Relaxed structures from a DFT study of CH3CH(CH3)NC(CH3)NC(CH2)CH3 adsorbed on Cu(111)

They can include metastable forms and reference structures, such as a clean host or a free molecule. Learned potentials proposed many of the starting structures, and made any amorphous part.

A slab (C8Cu100H15N2), relaxed in rev-vdW-DF2 with the first 50 atoms held:
125
Lattice="12.7551 0 0 -6.3776 11.0463 0 0 0 25" pbc="T T F"
Cu 1.275 0.736 6
Cu 3.826 0.736 6
Cu 6.378 0.736 6
Cu 8.929 0.736 6
Cu 11.48 0.736 6
Cu 0 2.946 6
Cu 2.551 2.946 6
Cu 5.102 2.946 6
Cu 7.653 2.946 6
Cu 10.204 2.946 6
Cu -1.276 5.155 6
Cu 1.275 5.155 6
Cu 3.826 5.155 6
Cu 6.378 5.155 6
Cu 8.929 5.155 6
Cu -2.551 7.364 6
Cu 0 7.364 6
Cu 2.551 7.364 6
Cu 5.102 7.364 6
Cu 7.653 7.364 6
Cu -3.827 9.573 6
Cu -1.276 9.573 6
Cu 1.275 9.573 6
Cu 3.826 9.573 6
Cu 6.378 9.573 6
Cu 0 0 8.083
Cu 2.551 0 8.083
Cu 5.102 0 8.083
Cu 7.653 0 8.083
Cu 10.204 0 8.083
Cu -1.276 2.209 8.083
Cu 1.276 2.209 8.083
Cu 3.826 2.209 8.083
Cu 6.378 2.209 8.083
Cu 8.929 2.209 8.083
Cu -2.551 4.418 8.083
Cu 0 4.418 8.083
Cu 2.551 4.418 8.083
Cu 5.102 4.418 8.083
Cu 7.653 4.418 8.083
Cu -3.827 6.628 8.083
Cu -1.276 6.628 8.083
Cu 1.275 6.628 8.083
Cu 3.826 6.628 8.083
Cu 6.378 6.628 8.083
Cu -5.102 8.837 8.083
Cu -2.551 8.837 8.083
Cu 0 8.837 8.083
Cu 2.551 8.837 8.083
Cu 5.102 8.837 8.083
Cu -0.003 1.482 10.146
Cu 2.55 1.479 10.134
Cu 7.646 1.481 10.141
Cu 10.202 1.482 10.148
Cu 1.274 3.686 10.143
Cu 8.922 3.684 10.145
Cu -2.561 5.891 10.147
Cu -0.001 5.889 10.149
Cu -3.827 8.097 10.128
Cu -1.279 8.091 10.142
Cu 1.269 8.095 10.134
Cu -5.096 10.313 10.133
Cu -2.55 10.306 10.132
Cu -0.012 10.307 10.131
Cu 2.54 10.316 10.137
Cu 5.101 10.324 10.141
Cu 5.098 1.505 10.185
Cu -1.281 3.688 10.152
Cu 3.851 3.684 10.21
Cu 6.349 3.683 10.205
Cu 2.576 5.875 10.175
Cu 5.092 5.913 10.199
Cu 7.619 5.873 10.172
Cu 3.832 8.105 10.159
Cu 6.355 8.101 10.17
Cu 3.79 0.694 12.165
Cu 6.397 0.691 12.165
Cu 1.262 0.752 12.201
Cu 8.928 0.756 12.207
Cu 11.476 0.769 12.218
Cu 2.516 2.932 12.191
Cu 7.673 2.94 12.203
Cu -0.013 2.96 12.216
Cu 10.2 2.96 12.222
Cu -1.287 5.162 12.217
Cu 1.261 5.154 12.216
Cu 8.919 5.156 12.208
Cu -2.556 7.362 12.21
Cu -0.013 7.361 12.217
Cu 2.511 7.382 12.165
Cu 7.672 7.389 12.16
Cu -3.834 9.568 12.199
Cu -1.287 9.553 12.193
Cu 1.268 9.567 12.192
Cu 6.397 9.645 12.185
Cu 3.805 9.65 12.181
Cu 3.802 5.14 12.287
Cu 6.356 5.158 12.271
Cu 5.089 7.512 12.304
Cu 5.108 2.832 12.432
N 5.097 5.32 13.974
H 6.099 0.415 14.31
H 3.247 7.24 14.304
H 3.542 0.743 14.445
C 5.308 6.648 14.44
C 4.287 7.576 14.395
N 5.118 3.057 14.452
H 7.452 6.399 14.672
H 4.449 8.584 14.783
C 5.027 4.293 14.881
C 6.619 6.967 15.115
H 6.848 8.04 15.05
H 7.175 1.5 15.237
C 6.205 0.983 15.256
C 3.695 1.262 15.412
C 5.051 1.963 15.439
H 2.865 1.975 15.533
H 6.209 0.242 16.07
H 3.634 0.502 16.206
H 6.563 6.702 16.186
C 4.74 4.642 16.326
H 5.182 2.392 16.445
H 4.438 5.691 16.418
H 3.92 4.022 16.713
H 5.619 4.477 16.968

A slab (C8Cu100H15N2), relaxed in rev-vdW-DF2 with the first 50 atoms held:
125
Lattice="12.7551 0 0 -6.3776 11.0463 0 0 0 25" pbc="T T F"
Cu 1.275 0.736 6
Cu 3.826 0.736 6
Cu 6.378 0.736 6
Cu 8.929 0.736 6
Cu 11.48 0.736 6
Cu 0 2.946 6
Cu 2.551 2.946 6
Cu 5.102 2.946 6
Cu 7.653 2.946 6
Cu 10.204 2.946 6
Cu -1.276 5.155 6
Cu 1.275 5.155 6
Cu 3.826 5.155 6
Cu 6.378 5.155 6
Cu 8.929 5.155 6
Cu -2.551 7.364 6
Cu 0 7.364 6
Cu 2.551 7.364 6
Cu 5.102 7.364 6
Cu 7.653 7.364 6
Cu -3.827 9.573 6
Cu -1.276 9.573 6
Cu 1.275 9.573 6
Cu 3.826 9.573 6
Cu 6.378 9.573 6
Cu 0 0 8.083
Cu 2.551 0 8.083
Cu 5.102 0 8.083
Cu 7.653 0 8.083
Cu 10.204 0 8.083
Cu -1.276 2.209 8.083
Cu 1.276 2.209 8.083
Cu 3.826 2.209 8.083
Cu 6.378 2.209 8.083
Cu 8.929 2.209 8.083
Cu -2.551 4.418 8.083
Cu 0 4.418 8.083
Cu 2.551 4.418 8.083
Cu 5.102 4.418 8.083
Cu 7.653 4.418 8.083
Cu -3.827 6.628 8.083
Cu -1.276 6.628 8.083
Cu 1.275 6.628 8.083
Cu 3.826 6.628 8.083
Cu 6.378 6.628 8.083
Cu -5.102 8.837 8.083
Cu -2.551 8.837 8.083
Cu 0 8.837 8.083
Cu 2.551 8.837 8.083
Cu 5.102 8.837 8.083
Cu -0.004 1.472 10.149
Cu 2.542 1.47 10.142
Cu 5.102 1.467 10.136
Cu 7.662 1.473 10.136
Cu -1.281 3.686 10.147
Cu 3.819 3.678 10.146
Cu 6.38 3.672 10.13
Cu 8.93 3.688 10.14
Cu -0.007 5.89 10.139
Cu 2.541 5.892 10.15
Cu 5.091 5.887 10.137
Cu 1.271 8.107 10.136
Cu 3.813 8.111 10.134
Cu 2.552 10.322 10.139
Cu 5.104 10.311 10.145
Cu 10.208 1.478 10.15
Cu 1.267 3.682 10.15
Cu -2.557 5.921 10.174
Cu 7.647 5.908 10.171
Cu -3.846 8.099 10.193
Cu -1.295 8.123 10.193
Cu 6.389 8.091 10.174
Cu -5.083 10.293 10.186
Cu -2.556 10.287 10.191
Cu -0.017 10.305 10.165
Cu 1.261 0.74 12.216
Cu 8.937 0.747 12.215
Cu 11.473 0.743 12.221
Cu 3.814 0.771 12.165
Cu 6.411 0.783 12.181
Cu -0.013 2.948 12.216
Cu 2.533 2.946 12.215
Cu 5.086 2.942 12.206
Cu 10.202 2.949 12.218
Cu 7.653 2.951 12.208
Cu 1.262 5.148 12.217
Cu 3.794 5.143 12.21
Cu 6.322 5.101 12.162
Cu 8.922 5.123 12.197
Cu -1.281 5.159 12.211
Cu 0.026 7.353 12.17
Cu 2.535 7.361 12.216
Cu 5.031 7.358 12.162
Cu 1.322 9.577 12.19
Cu 3.822 9.581 12.212
Cu 6.335 9.585 12.207
Cu 7.57 7.307 12.306
Cu -2.568 7.361 12.255
Cu -3.865 9.569 12.308
Cu -1.183 9.645 12.317
N -3.125 8.529 14.009
H 4.027 0.023 14.321
H 6.07 6.084 14.264
N 7.716 7.288 14.294
C -1.556 10.322 14.426
C -1.885 8.985 14.514
C -4.027 7.911 14.844
H -0.598 10.67 14.817
H -1.142 6.975 14.867
H 0.1 8.252 14.936
H 5.318 8.318 14.98
C 6.65 6.603 15.058
C -0.944 8.01 15.183
H 7.889 4.862 15.449
C 5.653 7.564 15.711
C 7.151 5.486 15.977
H 4.768 7 16.042
H 6.302 4.842 16.25
C -3.821 8.056 16.331
H -1.041 8.069 16.279
H -3.325 9.012 16.549
H 6.061 8.092 16.584
H -3.183 7.246 16.715
H 7.602 5.855 16.908
H 7.988 8.023 16.873

A slab (C8Cu100H15N2), relaxed in rev-vdW-DF2 with the first 50 atoms held:
125
Lattice="12.7551 0 0 -6.3776 11.0463 0 0 0 25" pbc="T T F"
Cu 1.275 0.736 6
Cu 3.826 0.736 6
Cu 6.378 0.736 6
Cu 8.929 0.736 6
Cu 11.48 0.736 6
Cu 0 2.946 6
Cu 2.551 2.946 6
Cu 5.102 2.946 6
Cu 7.653 2.946 6
Cu 10.204 2.946 6
Cu -1.276 5.155 6
Cu 1.275 5.155 6
Cu 3.826 5.155 6
Cu 6.378 5.155 6
Cu 8.929 5.155 6
Cu -2.551 7.364 6
Cu 0 7.364 6
Cu 2.551 7.364 6
Cu 5.102 7.364 6
Cu 7.653 7.364 6
Cu -3.827 9.573 6
Cu -1.276 9.573 6
Cu 1.275 9.573 6
Cu 3.826 9.573 6
Cu 6.378 9.573 6
Cu 0 0 8.083
Cu 2.551 0 8.083
Cu 5.102 0 8.083
Cu 7.653 0 8.083
Cu 10.204 0 8.083
Cu -1.276 2.209 8.083
Cu 1.276 2.209 8.083
Cu 3.826 2.209 8.083
Cu 6.378 2.209 8.083
Cu 8.929 2.209 8.083
Cu -2.551 4.418 8.083
Cu 0 4.418 8.083
Cu 2.551 4.418 8.083
Cu 5.102 4.418 8.083
Cu 7.653 4.418 8.083
Cu -3.827 6.628 8.083
Cu -1.276 6.628 8.083
Cu 1.275 6.628 8.083
Cu 3.826 6.628 8.083
Cu 6.378 6.628 8.083
Cu -5.102 8.837 8.083
Cu -2.551 8.837 8.083
Cu 0 8.837 8.083
Cu 2.551 8.837 8.083
Cu 5.102 8.837 8.083
Cu -0.004 1.475 10.14
Cu 2.55 1.472 10.149
Cu 7.651 1.476 10.142
Cu 1.269 3.682 10.134
Cu 3.824 3.685 10.148
Cu 6.373 3.689 10.142
Cu 2.549 5.898 10.136
Cu 5.098 5.898 10.149
Cu 7.65 5.893 10.145
Cu -3.836 8.105 10.137
Cu 3.823 8.104 10.142
Cu 6.369 8.105 10.149
Cu -5.11 10.313 10.149
Cu -2.556 10.31 10.145
Cu 0.001 10.31 10.143
Cu 2.553 10.306 10.133
Cu 5.096 10.313 10.143
Cu 5.098 1.476 10.15
Cu 10.206 1.506 10.186
Cu -1.287 3.69 10.189
Cu 8.949 3.674 10.182
Cu -2.543 5.881 10.164
Cu -0.023 5.897 10.199
Cu -1.263 8.092 10.17
Cu 1.255 8.088 10.175
Cu 1.281 0.731 12.218
Cu 3.822 0.741 12.218
Cu 6.368 0.741 12.211
Cu 8.907 0.711 12.174
Cu 11.497 0.716 12.19
Cu 0.038 2.921 12.18
Cu 2.562 2.938 12.215
Cu 5.093 2.949 12.216
Cu 7.617 2.947 12.185
Cu 1.32 5.137 12.157
Cu 3.832 5.158 12.214
Cu 6.358 5.162 12.215
Cu 8.873 5.175 12.196
Cu -2.596 7.393 12.165
Cu 2.57 7.366 12.2
Cu 5.097 7.371 12.219
Cu 7.631 7.377 12.215
Cu -3.837 9.584 12.211
Cu -1.283 9.603 12.188
Cu 1.28 9.591 12.204
Cu 3.824 9.573 12.21
Cu 6.371 9.574 12.219
Cu -1.315 5.152 12.271
Cu 0.024 7.399 12.342
Cu 10.2 2.942 12.366
H 9.304 1.319 14.231
N -1.239 5.058 14.254
N 10.343 3.073 14.353
H -1.427 7.708 14.423
C -0.418 7.298 14.527
C -0.277 5.933 14.731
H 0.345 7.969 14.927
H 7.726 3.024 15.011
C -1.756 4.036 14.977
C 9.631 1.985 15.062
H 1.193 4.369 15.056
H 1.833 6.035 15.151
H 11.448 0.843 15.396
C 0.971 5.394 15.388
C 8.328 2.438 15.725
C 10.52 1.093 15.933
H 7.739 1.555 16.016
H 9.988 0.151 16.14
C -1.618 4.112 16.481
H 0.861 5.389 16.484
H 8.48 3.052 16.624
H -0.713 3.582 16.813
H -1.538 5.161 16.797
H 10.784 1.545 16.898
H 10.283 3.665 16.993

A slab (C8Cu100H15N2), relaxed in rev-vdW-DF2 with the first 50 atoms held:
125
Lattice="12.7551 0 0 -6.3776 11.0463 0 0 0 25" pbc="T T F"
Cu 1.275 0.736 6
Cu 3.826 0.736 6
Cu 6.378 0.736 6
Cu 8.929 0.736 6
Cu 11.48 0.736 6
Cu 0 2.946 6
Cu 2.551 2.946 6
Cu 5.102 2.946 6
Cu 7.653 2.946 6
Cu 10.204 2.946 6
Cu -1.276 5.155 6
Cu 1.275 5.155 6
Cu 3.826 5.155 6
Cu 6.378 5.155 6
Cu 8.929 5.155 6
Cu -2.551 7.364 6
Cu 0 7.364 6
Cu 2.551 7.364 6
Cu 5.102 7.364 6
Cu 7.653 7.364 6
Cu -3.827 9.573 6
Cu -1.276 9.573 6
Cu 1.275 9.573 6
Cu 3.826 9.573 6
Cu 6.378 9.573 6
Cu 0 0 8.083
Cu 2.551 0 8.083
Cu 5.102 0 8.083
Cu 7.653 0 8.083
Cu 10.204 0 8.083
Cu -1.276 2.209 8.083
Cu 1.276 2.209 8.083
Cu 3.826 2.209 8.083
Cu 6.378 2.209 8.083
Cu 8.929 2.209 8.083
Cu -2.551 4.418 8.083
Cu 0 4.418 8.083
Cu 2.551 4.418 8.083
Cu 5.102 4.418 8.083
Cu 7.653 4.418 8.083
Cu -3.827 6.628 8.083
Cu -1.276 6.628 8.083
Cu 1.275 6.628 8.083
Cu 3.826 6.628 8.083
Cu 6.378 6.628 8.083
Cu -5.102 8.837 8.083
Cu -2.551 8.837 8.083
Cu 0 8.837 8.083
Cu 2.551 8.837 8.083
Cu 5.102 8.837 8.083
Cu -0.003 1.476 10.145
Cu 7.648 1.475 10.146
Cu 8.922 3.682 10.146
Cu -2.552 5.883 10.145
Cu -0.004 5.888 10.139
Cu 7.654 5.89 10.131
Cu -3.824 8.092 10.131
Cu -1.286 8.093 10.132
Cu 1.265 8.106 10.142
Cu 3.826 8.114 10.142
Cu 6.384 8.103 10.136
Cu -5.104 10.316 10.135
Cu -0.006 10.316 10.141
Cu 5.101 10.317 10.149
Cu 2.569 1.48 10.196
Cu 5.079 1.477 10.186
Cu 10.2 1.477 10.153
Cu -1.275 3.681 10.15
Cu 1.303 3.665 10.181
Cu 3.816 3.704 10.201
Cu 6.349 3.668 10.169
Cu 2.558 5.895 10.162
Cu 5.08 5.891 10.172
Cu -2.555 10.333 10.166
Cu 2.547 10.317 10.152
Cu 1.239 0.72 12.193
Cu 6.395 0.729 12.201
Cu 8.923 0.75 12.223
Cu 11.467 0.748 12.217
Cu -0.011 2.944 12.218
Cu 7.647 2.948 12.208
Cu 10.195 2.953 12.217
Cu -1.286 5.153 12.219
Cu 1.239 5.173 12.171
Cu 6.4 5.184 12.164
Cu 8.927 5.154 12.211
Cu -2.56 7.348 12.205
Cu -0.01 7.361 12.207
Cu 2.53 7.437 12.186
Cu 5.12 7.431 12.19
Cu 7.649 7.361 12.208
Cu -3.863 9.525 12.158
Cu -1.256 9.523 12.166
Cu 1.268 9.591 12.22
Cu 3.822 9.604 12.219
Cu 6.369 9.586 12.211
Cu 3.823 0.655 12.313
Cu 2.535 2.936 12.308
Cu 5.094 2.965 12.257
Cu 3.813 5.295 12.313
N 3.821 3.054 14.001
N 3.868 0.775 14.301
H 2.028 5.014 14.336
H -2.381 9.786 14.28
C 3.076 5.317 14.436
C 4.063 4.356 14.504
C 3.865 1.967 14.843
H 3.265 6.318 14.828
H 6.168 3.954 14.863
H 5.723 5.681 14.897
H -4.67 10.362 14.993
C -2.508 10.558 15.069
C 5.387 4.667 15.164
H -0.374 10.66 15.459
C -3.855 10.237 15.723
C -1.298 10.387 15.991
H -3.857 9.187 16.053
C 3.844 2.231 16.328
H 5.286 4.638 16.262
H -1.218 9.329 16.284
H 3.279 3.15 16.537
H -4.079 10.863 16.599
H 4.866 2.365 16.711
H 3.384 1.408 16.878
H -1.363 10.983 16.912
